Relaxed point defects in Y3Si6N11 (P4bm)

Each is one defect in a periodic cell, named by the atoms that it adds and removes. Nearby atoms may have rearranged, and its site needn't be the most stable one. Unless it was free, the lattice is the bulk crystal's, which may come from another functional.

One interstitial Na atom (N88NaSi48Y24, charge +1), loosely relaxed in r2SCAN:
161
Lattice="0 9.8995 -9.7006 9.8995 0 -9.7006 -9.8995 0 -9.7006" pbc="T T T"
N 0.768 8.096 -25.796
N -1.8 9.112 -25.806
Y 1.793 6.734 -24.173
Y -3.143 8.092 -24.186
Y -0.01 9.893 -24.24
Si -1.179 6.128 -23.916
Si 3.756 8.709 -23.907
N 0.001 4.948 -23.766
N -0.774 7.68 -23.265
N 2.214 9.119 -23.26
Si -2.885 5.733 -21.548
Si 4.163 7.015 -21.542
Si -0.785 7.834 -21.548
Si 2.062 9.111 -21.54
N 3.149 5.742 -20.96
N -4.164 6.737 -20.963
N 0.789 8.103 -20.955
N -1.79 9.113 -20.963
N -1.506 6.455 -20.751
N -6.447 8.403 -20.772
N 3.451 8.401 -20.756
N 1.512 3.437 -20.75
Y -3.127 8.075 -19.367
Y 0.004 9.898 -19.409
Y -1.809 3.142 -19.334
Y 1.806 6.758 -19.335
Y 6.758 8.091 -19.336
Si 1.18 3.769 -19.057
Si -1.176 6.125 -19.061
Si -6.138 8.707 -19.092
Si 3.773 8.72 -19.062
N 0.003 4.947 -18.903
N 4.951 9.897 -18.903
N 0.795 2.203 -18.416
N 2.745 4.153 -18.416
N -2.738 5.734 -18.418
N -5.738 7.16 -18.421
N 4.164 7.158 -18.419
N -0.786 7.687 -18.418
N -7.685 9.104 -18.415
N 2.212 9.115 -18.42
Si -2.053 0.786 -16.701
Si 0.818 2.043 -16.696
Si -4.157 2.889 -16.702
Si 2.905 4.131 -16.696
Si -2.894 5.748 -16.7
Si 7.014 5.752 -16.697
Si -5.753 6.981 -16.705
Si 4.162 7.002 -16.701
Si -0.8 7.843 -16.7
Si 9.096 7.834 -16.697
Si -7.874 9.082 -16.7
Si 2.059 9.106 -16.702
N 1.846 0.773 -16.103
N -0.758 1.768 -16.107
N 4.176 3.103 -16.103
N -5.731 3.151 -16.107
N -3.16 4.173 -16.111
N 6.753 4.18 -16.096
N -6.751 5.722 -16.1
N 3.179 5.707 -16.108
N 5.736 6.747 -16.105
N -4.173 6.759 -16.11
N 0.775 8.11 -16.112
N -1.812 9.121 -16.111
N -3.426 1.517 -15.908
N 1.523 3.426 -15.895
N -1.519 6.468 -15.9
N 8.393 6.455 -15.902
N -6.474 8.369 -15.909
N 3.432 8.375 -15.908
Y -6.755 1.805 -14.492
Y -1.808 3.134 -14.504
Y 8.114 3.155 -14.473
Y -4.945 4.94 -14.548
Y 4.955 4.957 -14.54
Y 1.814 6.757 -14.504
Y -3.121 8.07 -14.452
Y 0.007 9.893 -14.548
Y 3.115 1.835 -14.377
N 4.932 0.017 -14.176
Si -3.769 1.178 -14.224
Si 6.139 1.193 -14.206
Si -8.72 3.769 -14.22
Si 1.169 3.78 -14.218
Si -1.179 6.128 -14.216
Si 3.771 8.717 -14.224
N -4.951 0 -14.083
N -0.004 4.953 -14.08
N -2.212 0.779 -13.572
N 0.776 2.221 -13.562
N -4.163 2.736 -13.575
N 5.729 2.736 -13.559
N -7.168 4.178 -13.57
N 2.728 4.173 -13.562
N -2.736 5.731 -13.564
N 7.168 5.722 -13.564
N -5.72 7.171 -13.561
N 4.17 7.16 -13.573
N -0.782 7.685 -13.564
N 2.213 9.113 -13.575
Si -2.06 0.786 -11.856
Si -9.12 2.065 -11.853
Si -4.158 2.892 -11.86
Si -7.016 4.17 -11.853
Si 4.163 7.009 -11.856
Si 2.057 9.106 -11.86
Si 7.834 0.785 -11.841
Si 0.781 2.068 -11.842
Si 5.738 2.887 -11.84
Si 2.881 4.167 -11.842
Si -2.884 5.735 -11.844
Si -0.786 7.833 -11.844
N -8.117 0.782 -11.274
N 1.796 0.792 -11.265
N -0.792 1.794 -11.256
N 9.106 1.799 -11.259
N -5.733 3.168 -11.274
N 4.157 3.153 -11.265
N -3.151 4.159 -11.257
N 6.746 4.16 -11.254
N 3.154 5.741 -11.256
N -4.161 6.742 -11.257
N 0.79 8.1 -11.258
N -1.793 9.11 -11.257
N -3.454 1.497 -11.071
N 6.448 1.498 -11.055
N 1.499 3.45 -11.052
N -1.501 6.45 -11.052
Y -6.773 1.822 -9.701
Y 4.95 4.945 -9.708
Y -4.949 4.957 -9.71
Y -0.007 9.898 -9.711
Y 3.143 1.806 -9.637
Y -1.791 3.156 -9.645
Y 1.793 6.741 -9.645
Si -3.758 1.187 -9.391
Si 6.129 1.176 -9.361
Si 1.18 3.768 -9.36
Si -1.179 6.128 -9.361
N -4.95 -0.001 -9.186
N 0.001 4.948 -9.203
N -2.211 0.789 -8.72
N 7.691 0.785 -8.718
N 0.783 2.209 -8.716
N -4.157 2.735 -8.715
N 5.734 2.737 -8.719
N 2.739 4.165 -8.716
N -2.738 5.731 -8.714
N -0.782 7.687 -8.714
Si -2.033 0.803 -7.004
Si 0.801 2.059 -6.998
Si -4.134 2.923 -6.999
Si 2.889 4.148 -6.998
Na -5.167 0.216 -6.902
N 1.798 0.78 -6.406
N -0.772 1.799 -6.399
N -3.421 1.523 -6.208
N 1.51 3.439 -6.205
N -2.222 0.77 -3.86
N 0.771 2.217 -3.869

One interstitial O atom (N44OSi24Y12, charge -2), loosely relaxed in r2SCAN:
81
Lattice="0 0 9.7006 9.8995 0 0 0 9.8995 0" pbc="T T T"
Y 3.126 1.823 0.038
Y 4.952 4.96 0.013
Y 9.888 9.897 0.015
Y 8.117 3.128 0.128
Y 1.821 6.731 0.128
Y 6.742 8.109 0.073
Si 6.134 1.173 0.349
Si 1.153 3.795 0.322
Si 3.778 8.716 0.349
Si 8.697 6.152 0.366
N 5.082 9.769 0.39
N 9.874 4.973 0.501
N 7.688 0.769 1.009
N 0.69 2.262 0.965
N 5.856 2.776 0.979
N 2.686 4.261 0.965
N 7.135 5.778 1.016
N 4.182 7.162 1.01
N 9.072 7.714 1.016
N 2.175 8.995 0.979
O 3.572 1.379 1.99
Si 7.792 0.838 2.733
Si 0.68 2.066 2.677
Si 5.825 3 2.687
Si 2.882 4.269 2.677
Si 6.99 5.764 2.735
Si 4.11 7.056 2.733
Si 9.085 7.86 2.735
Si 1.949 9.025 2.687
N 1.399 0.626 3.254
N 8.996 1.941 3.285
N 4.324 3.552 3.253
N 6.889 4.185 3.326
N 3.005 5.854 3.283
N 5.674 6.723 3.34
N 0.763 7.962 3.326
N 8.123 9.173 3.338
N 6.352 1.525 3.505
N 1.611 3.337 3.471
N 8.319 6.53 3.533
N 3.424 8.497 3.506
Y 3.405 1.545 3.952
Y 9.884 0.003 4.913
Y 4.946 4.965 4.917
Y 6.756 8.093 4.945
Y 8.148 3.169 5.026
Y 1.78 6.702 5.025
Si 6.123 1.198 5.232
Si 1.24 3.708 5.159
N 0.018 4.933 5.215
Si 8.729 6.121 5.176
Si 3.749 8.726 5.232
N 4.998 9.85 5.344
N 0.633 2.261 5.847
N 2.687 4.313 5.847
N 7.678 0.77 5.854
N 5.804 2.771 5.865
N 7.186 5.725 5.867
N 4.18 7.17 5.854
N 9.125 7.664 5.867
N 2.176 9.042 5.865
Si 0.752 2.071 7.544
Si 2.878 4.197 7.545
Si 7.823 0.802 7.573
Si 5.755 2.921 7.575
Si 7.018 5.74 7.58
Si 4.148 7.026 7.573
Si 9.109 7.829 7.58
Si 2.028 9.092 7.575
N 1.701 0.758 8.143
N 4.189 3.246 8.144
N 5.725 6.735 8.15
N 8.116 9.124 8.149
N 9.083 1.813 8.17
N 6.782 4.174 8.181
N 3.139 5.765 8.172
N 0.775 8.065 8.182
N 1.494 3.455 8.334
N 6.439 1.517 8.354
N 8.382 6.466 8.376
N 3.432 8.408 8.355

One interstitial O atom (N44OSi24Y12, charge -1, atomic moments summing to 0.8 μB), loosely relaxed in r2SCAN:
81
Lattice="0 0 9.7006 9.8995 0 0 0 9.8995 0" pbc="T T T"
Y 4.95 4.951 0.001
Y 9.894 9.895 0
Y 3.146 1.798 0.131
Y 8.108 3.131 0.084
Y 1.822 6.738 0.08
Y 6.741 8.103 0.062
Si 6.134 1.172 0.337
Si 1.159 3.792 0.303
Si 8.704 6.146 0.347
Si 3.778 8.71 0.333
N 5.015 9.832 0.432
N 9.884 4.971 0.479
N 7.688 0.781 0.995
N 0.711 2.256 0.962
N 5.77 2.743 0.987
N 2.698 4.227 0.963
N 7.142 5.764 0.995
N 4.179 7.16 0.992
N 9.082 7.708 0.997
N 2.201 9.06 0.98
O 3.387 1.506 2.322
Si 7.808 0.824 2.718
Si 0.701 2.085 2.67
Si 5.802 2.962 2.698
Si 2.875 4.251 2.673
Si 7.003 5.752 2.715
Si 4.124 7.037 2.716
Si 9.092 7.852 2.715
Si 1.996 9.046 2.69
N 1.49 0.668 3.258
N 9.033 1.894 3.293
N 4.294 3.487 3.276
N 6.867 4.171 3.301
N 3.034 5.828 3.28
N 5.693 6.719 3.314
N 0.769 8.012 3.308
N 8.115 9.154 3.315
N 6.398 1.523 3.502
N 1.567 3.386 3.479
N 8.349 6.503 3.514
N 3.427 8.448 3.501
Y 3.217 1.762 4.444
Y 4.956 4.982 4.892
Y 6.75 8.094 4.919
Y 9.867 9.894 4.888
Y 8.11 3.164 4.979
Y 1.787 6.744 4.97
Si 6.122 1.189 5.205
Si 1.21 3.741 5.176
Si 8.724 6.127 5.177
Si 3.758 8.732 5.203
N 0.013 4.942 5.277
N 4.983 9.867 5.339
N 7.681 0.778 5.84
N 0.746 2.214 5.824
N 5.758 2.751 5.85
N 2.736 4.204 5.824
N 7.176 5.727 5.849
N 4.17 7.172 5.837
N 9.115 7.677 5.849
N 2.195 9.094 5.847
Si 0.793 2.057 7.542
Si 2.892 4.155 7.542
Si 7.835 0.798 7.557
Si 5.739 2.898 7.568
Si 7.016 5.738 7.565
Si 4.152 7.014 7.554
Si 9.108 7.834 7.565
Si 2.049 9.108 7.565
N 9.108 1.805 8.135
N 3.149 5.738 8.136
N 5.728 6.738 8.138
N 8.111 9.122 8.142
N 1.751 0.767 8.17
N 4.179 3.194 8.169
N 6.761 4.167 8.156
N 0.781 8.085 8.154
N 1.491 3.457 8.321
N 3.434 8.387 8.348
N 6.46 1.515 8.351
N 8.384 6.464 8.357

One interstitial O atom (N88OSi48Y24), loosely relaxed in r2SCAN:
161
Lattice="0 9.8995 -9.7006 9.8995 0 -9.7006 -9.8995 0 -9.7006" pbc="T T T"
N 0.72 8.175 -25.762
N -1.864 9.111 -25.788
Y 1.805 6.756 -24.16
Y -3.184 8.072 -24.176
Y -0.055 9.888 -24.168
Si -1.181 6.139 -23.911
Si 3.754 8.729 -23.914
N 0.007 4.968 -23.755
N 4.963 9.877 -23.784
N -0.802 7.699 -23.251
N 2.191 9.109 -23.268
Si -2.886 5.741 -21.542
Si 4.152 7.015 -21.545
Si -0.794 7.842 -21.531
Si 2.058 9.114 -21.544
N -4.164 6.748 -20.964
N 0.785 8.103 -20.951
N 3.151 5.742 -20.947
N -1.788 9.126 -20.943
N 1.491 3.463 -20.763
N -6.462 8.38 -20.763
N 3.445 8.403 -20.753
N -1.513 6.463 -20.745
Y 4.942 4.95 -19.396
Y -1.796 3.144 -19.35
Y 1.809 6.768 -19.318
Y -3.148 8.098 -19.333
Y 6.738 8.09 -19.346
Si 1.173 3.802 -19.086
Si -1.182 6.147 -19.054
Si -6.122 8.692 -19.078
Si 3.771 8.734 -19.063
N 0.014 4.991 -18.906
N -4.93 9.858 -18.936
N 0.691 2.269 -18.437
N 2.726 4.175 -18.418
N -2.738 5.737 -18.41
N -5.716 7.14 -18.419
N 4.184 7.182 -18.415
N -0.795 7.707 -18.406
N -7.712 9.005 -18.446
N 2.212 9.125 -18.412
O 3.093 1.3 -16.839
Si -2.087 0.785 -16.682
Si 0.71 2.128 -16.74
Si -4.157 2.903 -16.69
Si 2.886 4.232 -16.706
Si -2.887 5.741 -16.692
Si 7.023 5.735 -16.693
Si -5.745 7.002 -16.698
Si 4.131 7.025 -16.694
Si -0.805 7.86 -16.688
Si 9.064 7.865 -16.687
Si -7.867 9.004 -16.747
Si 2.062 9.132 -16.693
N 1.806 0.784 -16.317
N -0.773 1.732 -16.056
N -5.732 3.184 -16.102
N 4.286 3.457 -16.078
N 6.892 4.145 -16.126
N -3.134 4.163 -16.098
N -6.773 5.747 -16.106
N 3.018 5.828 -16.141
N -4.177 6.728 -16.093
N 5.696 6.678 -16.095
N 0.765 8.157 -16.095
N -1.833 9.117 -16.094
N -3.449 1.523 -15.888
N 1.549 3.404 -15.908
N -1.51 6.467 -15.901
N 8.379 6.483 -15.891
N -6.491 8.379 -15.903
N 3.454 8.431 -15.904
Y 3.257 1.877 -14.682
Y -6.758 1.82 -14.486
Y 8.113 3.138 -14.467
Y -4.957 4.952 -14.542
Y 4.96 4.991 -14.507
Y 1.775 6.785 -14.477
Y -3.153 8.085 -14.477
Y -1.821 3.156 -14.443
Si -3.776 1.185 -14.2
Si 6.133 1.172 -14.21
Si 1.189 3.749 -14.214
Si -8.717 3.781 -14.202
Si -1.179 6.119 -14.219
Si 3.76 8.742 -14.212
N 0 4.931 -14.087
N -4.951 0.009 -14.046
N 0.783 2.195 -13.574
N 5.715 2.725 -13.564
N -7.157 4.177 -13.558
N 2.742 4.162 -13.575
N -2.73 5.711 -13.561
N 7.166 5.735 -13.559
N -5.75 7.166 -13.565
N 4.167 7.183 -13.573
N -0.782 7.674 -13.566
N 2.209 9.144 -13.557
N -2.217 0.79 -13.548
N -4.169 2.743 -13.547
Si 0.794 2.06 -11.85
Si 2.893 4.146 -11.856
Si 4.163 7.013 -11.858
Si -2.067 0.801 -11.827
Si 7.837 0.789 -11.844
Si -9.1 2.061 -11.833
Si -4.172 2.892 -11.825
Si 5.734 2.882 -11.844
Si -7.01 4.161 -11.835
Si -2.888 5.735 -11.842
Si -0.794 7.835 -11.849
Si 2.061 9.123 -11.837
N -0.787 1.81 -11.257
N 9.114 1.791 -11.263
N 6.742 4.163 -11.264
N 3.169 5.725 -11.28
N -4.167 6.745 -11.268
N 0.781 8.104 -11.269
N -1.796 9.113 -11.255
N -8.107 0.786 -11.215
N 1.778 0.781 -11.239
N -5.741 3.162 -11.229
N 4.166 3.151 -11.244
N -3.158 4.166 -11.241
N 1.507 3.444 -11.055
N -3.445 1.515 -11.036
N 6.461 1.51 -11.046
N -1.51 6.459 -11.049
Y -0.004 0.006 -9.691
Y 4.954 4.945 -9.703
Y 1.811 6.73 -9.684
Y -0.015 9.887 -9.71
Y 3.134 1.81 -9.635
Y -1.817 3.144 -9.621
Y -6.753 1.801 -9.511
Si -3.78 1.173 -9.351
Si 6.128 1.191 -9.356
Si 1.169 3.773 -9.364
Si -1.185 6.139 -9.357
N 4.945 0.016 -9.209
N -0.005 4.958 -9.212
N -2.218 0.796 -8.702
N 7.686 0.799 -8.7
N 0.765 2.222 -8.708
N -4.196 2.727 -8.699
N 5.738 2.749 -8.708
N 2.728 4.17 -8.715
N -2.747 5.752 -8.713
N -0.804 7.7 -8.702
Si -2.081 0.795 -6.984
Si 0.782 2.069 -6.988
Si -4.113 2.951 -6.988
Si 2.876 4.17 -6.995
N 1.81 0.81 -6.407
N -0.783 1.771 -6.387
N -3.463 1.529 -6.195
N 1.499 3.451 -6.194
Y -0.004 0.011 -4.848
N -2.214 0.779 -3.86
N 0.789 2.22 -3.854

One interstitial Zn atom (N44Si24Y12Zn, charge +2), relaxed in r2SCAN:
81
Lattice="0 0 9.7006 9.8995 0 0 0 9.8995 0" pbc="T T T"
Y 8.09 3.188 0.062
Y 1.741 6.74 0.064
Si 6.115 1.212 0.283
Si 1.139 3.791 0.306
Si 8.693 6.136 0.306
Si 3.719 8.717 0.284
N 9.86 4.958 0.467
N 4.917 0.016 0.673
N 7.663 0.797 0.925
N 0.736 2.232 0.944
N 5.698 2.76 0.925
N 2.696 4.205 0.945
N 7.134 5.732 0.945
N 4.129 7.167 0.927
N 9.105 7.693 0.946
N 2.17 9.126 0.928
Si 7.838 0.799 2.64
Si 5.7 2.934 2.639
Si 4.13 6.993 2.641
Si 1.995 9.127 2.642
Zn 4.918 0.01 2.703
Si 0.731 2.091 2.665
Si 2.838 4.203 2.667
Si 6.991 5.728 2.666
Si 9.104 7.835 2.668
N 1.744 0.802 3.248
N 4.126 3.184 3.245
N 5.704 6.743 3.248
N 8.089 9.125 3.246
N 9.042 1.846 3.273
N 6.742 4.141 3.274
N 3.088 5.789 3.28
N 0.791 8.083 3.28
N 6.293 1.39 3.356
N 3.54 8.538 3.358
N 1.47 3.46 3.464
N 8.361 6.468 3.464
Y 9.865 0.015 4.816
Y 4.916 4.963 4.817
Y 3.069 1.862 4.919
Y 6.764 8.065 4.919
Y 8.109 3.207 4.994
Y 1.725 6.724 5.006
Si 1.14 3.791 5.143
Si 8.692 6.137 5.144
N 4.916 0.013 5.229
Si 6.098 1.195 5.161
Si 3.733 8.731 5.162
N 9.865 4.963 5.329
N 7.649 0.8 5.778
N 0.725 2.243 5.793
N 5.702 2.746 5.778
N 2.686 4.214 5.793
N 7.144 5.722 5.793
N 4.139 7.183 5.78
N 9.115 7.683 5.793
N 2.186 9.137 5.78
Si 7.794 0.796 7.507
Si 0.726 2.094 7.514
Si 5.697 2.891 7.507
Si 2.837 4.21 7.513
Si 6.996 5.723 7.514
Si 4.138 7.041 7.508
Si 9.111 7.835 7.514
Si 2.044 9.136 7.509
N 1.736 0.809 8.083
N 9.042 1.836 8.095
N 4.124 3.203 8.079
N 6.735 4.14 8.096
N 3.097 5.793 8.093
N 5.71 6.731 8.083
N 0.795 8.096 8.093
N 8.103 9.123 8.08
N 6.345 1.444 8.279
N 1.47 3.463 8.316
N 8.364 6.468 8.316
N 3.491 8.488 8.281
Y 9.872 0.014 9.638
Y 4.916 4.97 9.64
Y 3.078 1.865 9.67
Y 6.766 8.073 9.67

One interstitial Zn atom (N88Si48Y24Zn), relaxed in r2SCAN:
161
Lattice="0 9.8995 -9.7006 9.8995 0 -9.7006 -9.8995 0 -9.7006" pbc="T T T"
N 0.799 8.006 -25.824
N -1.759 9.151 -25.812
Y 1.794 6.746 -24.153
Y -3.15 8.101 -24.214
Si -1.188 6.141 -23.92
Si 3.772 8.714 -23.902
N -0.008 4.96 -23.76
N 5.007 9.845 -23.781
N -0.786 7.691 -23.266
N 2.217 9.111 -23.269
Si 2.059 9.116 -21.551
Si -2.89 5.741 -21.549
Si 4.154 7.015 -21.546
Si -0.789 7.843 -21.549
N 3.146 5.745 -20.953
N -4.173 6.74 -20.962
N 0.787 8.102 -20.96
N -1.788 9.125 -20.963
N 1.499 3.453 -20.754
N -1.513 6.466 -20.751
N -6.445 8.416 -20.77
N 3.443 8.404 -20.758
Y 4.943 4.961 -19.406
Y -3.12 8.073 -19.36
Y -1.812 3.144 -19.322
Y 1.808 6.765 -19.322
Y 6.746 8.106 -19.349
Si 1.172 3.78 -19.068
Si -1.178 6.13 -19.061
Si -6.129 8.689 -19.09
Si 3.764 8.733 -19.068
N -0.004 4.955 -18.907
N -4.849 9.802 -18.881
N 0.766 2.224 -18.423
N 2.728 4.186 -18.423
N -2.739 5.735 -18.419
N -5.761 7.14 -18.422
N 4.168 7.179 -18.42
N -0.782 7.691 -18.419
N -7.678 9.116 -18.426
N 2.205 9.127 -18.419
Si -2.082 0.824 -16.699
Si 0.72 2.075 -16.708
Si -4.18 2.895 -16.699
Si 2.877 4.232 -16.708
Si 7.012 5.741 -16.701
Si -2.902 5.75 -16.7
Si -5.755 7.001 -16.703
Si 4.129 7.034 -16.699
Si 9.11 7.84 -16.701
Si -0.798 7.854 -16.7
Si -7.899 9.089 -16.706
Si 2.057 9.132 -16.699
N 1.54 0.702 -16.089
N -0.869 1.913 -16.136
N -5.755 3.163 -16.111
N 4.25 3.412 -16.089
N -3.192 4.183 -16.103
N 6.847 4.153 -16.122
N -6.75 5.74 -16.092
N 3.039 5.822 -16.136
N 5.701 6.71 -16.111
N -4.175 6.768 -16.116
N 0.77 8.144 -16.103
N -1.816 9.127 -16.117
N -3.486 1.501 -15.91
N 1.549 3.403 -15.912
N -1.519 6.471 -15.91
N 8.362 6.49 -15.898
N -6.455 8.417 -15.921
N 3.452 8.438 -15.91
Y 3.137 1.814 -14.708
Y -4.963 4.956 -14.555
Y -0.031 0.013 -14.522
Y -6.763 1.816 -14.491
Y -1.824 3.172 -14.472
Y 8.107 3.158 -14.452
Y 4.94 4.983 -14.522
Y 1.78 6.776 -14.471
Y -3.137 8.09 -14.477
Si -3.788 1.192 -14.216
Si 6.139 1.18 -14.201
Si -8.726 3.78 -14.213
Si 1.185 3.766 -14.222
Si -1.177 6.129 -14.228
Si 3.761 8.741 -14.215
N 0.002 4.95 -14.104
N -4.959 0.012 -14.04
N -2.23 0.799 -13.572
N 0.755 2.225 -13.574
N 5.741 2.736 -13.568
N -4.185 2.75 -13.566
N -7.173 4.18 -13.561
N 2.727 4.198 -13.575
N -2.732 5.73 -13.57
N 7.161 5.739 -13.565
N -5.74 7.155 -13.566
N 4.155 7.183 -13.571
N -0.777 7.684 -13.571
N 2.203 9.137 -13.566
Si -2.067 0.797 -11.857
Si 0.779 2.071 -11.86
Si 5.736 2.894 -11.851
Si 2.881 4.173 -11.86
Si -2.888 5.739 -11.852
Si 4.156 7.019 -11.857
Si -0.787 7.84 -11.852
Si 7.836 0.799 -11.845
Si -9.116 2.07 -11.843
Si -4.171 2.899 -11.849
Si -7.018 4.169 -11.842
Si 2.054 9.123 -11.849
N 1.775 0.789 -11.259
N -0.799 1.808 -11.262
N 9.107 1.806 -11.252
N 4.164 3.178 -11.259
N -3.152 4.164 -11.259
N 6.75 4.165 -11.26
N 3.143 5.752 -11.262
N -4.167 6.744 -11.265
N 0.788 8.104 -11.258
N -1.792 9.119 -11.266
N -8.119 0.791 -11.249
N -5.738 3.172 -11.249
N -3.464 1.498 -11.07
N 6.448 1.509 -11.058
N 1.506 3.446 -11.057
N -1.511 6.463 -11.057
Y 0.002 0.013 -9.708
Y 9.89 0.009 -9.705
Y 3.133 1.82 -9.65
Y 4.939 4.95 -9.708
Y -6.773 1.826 -9.612
Y -1.791 3.163 -9.631
Y 1.79 6.743 -9.631
Si -3.736 1.183 -9.389
Si 6.119 1.189 -9.368
Si 1.173 3.779 -9.369
Si -1.189 6.141 -9.367
N 4.936 0.016 -9.22
N -0.008 4.96 -9.218
N -2.187 0.814 -8.721
N 7.673 0.785 -8.72
N 0.767 2.228 -8.716
N -4.163 2.731 -8.725
N 5.725 2.748 -8.719
N 2.724 4.185 -8.716
N -2.748 5.748 -8.722
N -0.796 7.7 -8.722
Zn -5.462 0.516 -7.155
Si -2.048 0.808 -7.002
Si 0.78 2.079 -6.996
Si -4.136 2.952 -7.006
Si 2.874 4.173 -6.996
N 1.789 0.808 -6.41
N -0.788 1.804 -6.391
N -3.465 1.507 -6.221
N 1.492 3.461 -6.203
Y -0.004 0.015 -4.854
N -2.202 0.793 -3.865
N 0.772 2.226 -3.861

One interstitial Zn atom (N88Si48Y24Zn, charge +1, atomic moments summing to 0.6 μB), relaxed in r2SCAN:
161
Lattice="0 9.8995 -9.7006 9.8995 0 -9.7006 -9.8995 0 -9.7006" pbc="T T T"
N 0.813 8.035 -25.802
N -1.76 9.131 -25.816
Y -3.151 8.099 -24.217
Y 1.77 6.725 -24.107
Si -1.189 6.138 -23.922
Si 3.772 8.714 -23.896
N 4.996 9.853 -23.77
N -0.007 4.957 -23.744
N -0.779 7.687 -23.273
N 2.217 9.115 -23.279
Si -2.889 5.737 -21.554
Si 4.153 7.013 -21.551
Si -0.788 7.839 -21.554
Si 2.06 9.116 -21.554
N 3.142 5.744 -20.962
N -4.168 6.738 -20.965
N 0.79 8.099 -20.972
N -1.789 9.117 -20.966
N 1.502 3.447 -20.755
N -1.512 6.461 -20.757
N -6.421 8.435 -20.772
N 3.446 8.403 -20.766
Y 4.946 4.96 -19.412
Y -3.117 8.067 -19.366
Y 6.749 8.099 -19.353
Y -1.815 3.146 -19.329
Y 1.803 6.764 -19.329
Si 1.168 3.781 -19.069
Si -1.179 6.128 -19.067
Si -6.141 8.693 -19.085
Si 3.766 8.729 -19.072
N -0.006 4.955 -18.909
N -4.897 9.846 -18.778
N 0.773 2.221 -18.426
N 2.728 4.176 -18.426
N -2.741 5.735 -18.424
N -5.753 7.146 -18.428
N 4.167 7.172 -18.426
N -0.786 7.69 -18.425
N -7.685 9.121 -18.427
N 2.206 9.127 -18.425
Si -2.075 0.805 -16.706
Si 0.748 2.073 -16.708
Si -4.176 2.895 -16.705
Si 2.876 4.202 -16.709
Si -2.896 5.744 -16.705
Si 7.018 5.724 -16.701
Si -5.746 6.999 -16.711
Si 4.144 7.024 -16.705
Si -0.795 7.845 -16.705
Si 9.124 7.831 -16.701
Si -7.887 9.097 -16.712
Si 2.055 9.126 -16.705
N 1.664 0.744 -16.102
N -0.832 1.852 -16.124
N -5.751 3.184 -16.115
N 4.205 3.286 -16.103
N 6.814 4.135 -16.102
N -3.176 4.174 -16.112
N -6.773 5.769 -16.089
N 3.095 5.781 -16.124
N 5.718 6.708 -16.115
N -4.172 6.759 -16.117
N 0.775 8.126 -16.112
N -1.811 9.121 -16.118
N -6.377 8.491 -15.969
N -3.471 1.503 -15.917
N 1.528 3.421 -15.909
N -1.517 6.467 -15.91
N 8.382 6.466 -15.906
N 3.446 8.42 -15.916
Y 3.118 1.832 -14.576
Y -4.956 4.95 -14.556
Y -0.02 0.013 -14.546
Y -6.762 1.812 -14.508
Y -1.823 3.158 -14.484
Y 4.937 4.97 -14.546
Y 1.791 6.773 -14.484
Y -3.124 8.073 -14.465
Y 8.124 3.179 -14.407
Si -3.783 1.185 -14.224
Si 6.134 1.177 -14.196
Si -8.725 3.774 -14.217
Si 1.174 3.775 -14.222
Si -1.177 6.126 -14.226
Si 3.764 8.733 -14.224
N -4.957 0.006 -14.061
N -0.002 4.951 -14.084
N -2.226 0.788 -13.576
N 0.769 2.22 -13.576
N -4.182 2.742 -13.572
N 5.733 2.732 -13.578
N -7.176 4.184 -13.568
N 2.728 4.18 -13.576
N -2.734 5.729 -13.573
N 7.162 5.728 -13.572
N -5.752 7.153 -13.576
N 4.162 7.175 -13.576
N -0.779 7.684 -13.573
N 2.208 9.131 -13.572
Si -2.072 0.788 -11.86
Si 7.835 0.796 -11.85
Si 0.775 2.071 -11.858
Si -4.174 2.887 -11.854
Si 5.733 2.889 -11.854
Si 2.878 4.175 -11.858
Si -2.886 5.73 -11.854
Si 4.161 7.021 -11.86
Si -0.781 7.835 -11.854
Si 2.062 9.123 -11.854
Si -9.118 2.069 -11.849
Si -7.02 4.168 -11.849
N -8.118 0.792 -11.257
N 1.777 0.79 -11.268
N -0.806 1.805 -11.266
N 9.105 1.807 -11.261
N -5.743 3.168 -11.257
N 4.16 3.173 -11.268
N -3.154 4.152 -11.262
N 6.75 4.159 -11.271
N 3.144 5.755 -11.267
N -4.168 6.737 -11.274
N 0.797 8.104 -11.262
N -1.789 9.117 -11.274
N -3.486 1.471 -11.072
N 6.445 1.503 -11.066
N 1.503 3.447 -11.058
N -1.511 6.461 -11.058
Y 0.003 0.008 -9.714
Y 9.889 0.003 -9.711
Y 4.941 4.946 -9.714
Y -6.781 1.831 -9.641
Y 3.134 1.815 -9.649
Y -1.786 3.167 -9.633
Y 1.783 6.736 -9.633
Si -3.744 1.191 -9.384
Si 6.12 1.184 -9.372
Si 1.173 3.776 -9.369
Si -1.187 6.136 -9.368
N 4.94 0.009 -9.222
N -0.007 4.956 -9.219
N -2.197 0.803 -8.728
N 7.677 0.783 -8.726
N 0.759 2.226 -8.718
N -4.172 2.734 -8.726
N 5.721 2.743 -8.725
N 2.723 4.191 -8.718
N -2.741 5.729 -8.72
N -0.78 7.69 -8.72
Zn -5.256 0.306 -7.034
Si -2.05 0.796 -7.011
Si 0.761 2.082 -6.998
Si -4.148 2.936 -7.011
Si 2.867 4.189 -6.998
N 1.766 0.801 -6.414
N -0.819 1.821 -6.388
N -3.542 1.426 -6.269
N 1.488 3.461 -6.207
Y -0.001 0.006 -4.856
N -2.204 0.801 -3.876
N 0.765 2.225 -3.867
